Relaxed crystal structures

Ba2TiO4 (Fmm2), relaxed in r2SCAN:
{"group": "Fmm2", "cell": {"a": 5.683, "b": 13.308, "c": 5.694}, "sites": [["Ba", "8c", 0, 0.1448, 0], ["Ti", "4a", 0, 0, 0.4896], ["O", "8c", 0, 0.148, 0.5112], ["O", "8d", 0.246, 0, 0.261]]}

Ba3TiO5 (Amm2), relaxed in r2SCAN:
{"group": "Amm2", "cell": {"a": 9.398, "b": 5.653, "c": 5.659}, "sites": [["Ba", "4c", 0.206, 0, 0], ["Ba", "2b", 0.5, 0, 0.5013], ["Ti", "2a", 0, 0, 0.4911], ["O", "4c", 0.2109, 0, 0.508], ["O", "4d", 0, 0.2472, 0.259], ["O", "2b", 0.5, 0, 0.001]]}

Ba3ZrO5 (Amm2), relaxed in r2SCAN:
{"group": "Amm2", "cell": {"a": 9.479, "b": 5.869, "c": 5.883}, "sites": [["Ba", "4c", 0.2138, 0, 0], ["Ba", "2b", 0.5, 0, 0.4896], ["Zr", "2a", 0, 0, 0.5007], ["O", "4c", 0.2241, 0, 0.5028], ["O", "4d", 0, 0.2492, 0.25], ["O", "2b", 0.5, 0, 0.0206]]}

Ba3TiO4(O2) (P4/mmm), relaxed in r2SCAN:
{"group": "P4/mmm", "cell": {"a": 3.944, "c": 10.462}, "sites": [["Ba", "1a", 0, 0, 0], ["Ba", "2h", 0.5, 0.5, 0.3155], ["Ti", "1b", 0, 0, 0.5], ["O", "2e", 0, 0.5, 0.5], ["O", "2g", 0, 0, 0.3082], ["O", "2h", 0.5, 0.5, 0.07]]}

BaTi2O5 (Cmm2), relaxed in r2SCAN:
{"group": "Cmm2", "cell": {"a": 4.014, "b": 12.189, "c": 4.07}, "sites": [["Ba", "2a", 0, 0, 0], ["Ti", "4e", 0, 0.3398, 0.4747], ["O", "2b", 0, 0.5, 0.5356], ["O", "4e", 0, 0.1758, 0.525], ["O", "4e", 0, 0.3492, 0.0491]]}

Ba3HfO5 (Pmm2), relaxed in r2SCAN:
{"group": "Pmm2", "cell": {"a": 4.131, "b": 9.476, "c": 4.131}, "sites": [["Hf", "1a", 0, 0, 0], ["O", "1a", 0, 0, 0.5001], ["O", "1c", 0.5, 0, -0.0017], ["O", "2g", 0, 0.2227, 0.0017], ["Ba", "2h", 0.5, 0.2134, 0.4995], ["Ba", "1b", 0, 0.5, 0.9875], ["O", "1d", 0.5, 0.5, 0.5251]]}

Ba2MoO5 (P4mm), relaxed in r2SCAN+U:
{"group": "P4mm", "cell": {"a": 5.993, "c": 3.961}, "sites": [["Ba", "2c", 0.5, 0, 0.5], ["Mo", "1a", 0, 0, -0.0082], ["O", "1a", 0, 0, 0.4452], ["O", "4d", 0.2212, 0.2212, 0.9236]]}

Ba2MoO5 (P4mm), relaxed in r2SCAN:
{"group": "P4mm", "cell": {"a": 5.988, "c": 3.963}, "sites": [["Ba", "2c", 0.5, 0, 0.5], ["Mo", "1a", 0, 0, 0.9924], ["O", "1a", 0, 0, 0.4453], ["O", "4d", 0.2213, 0.2213, 0.9236]]}
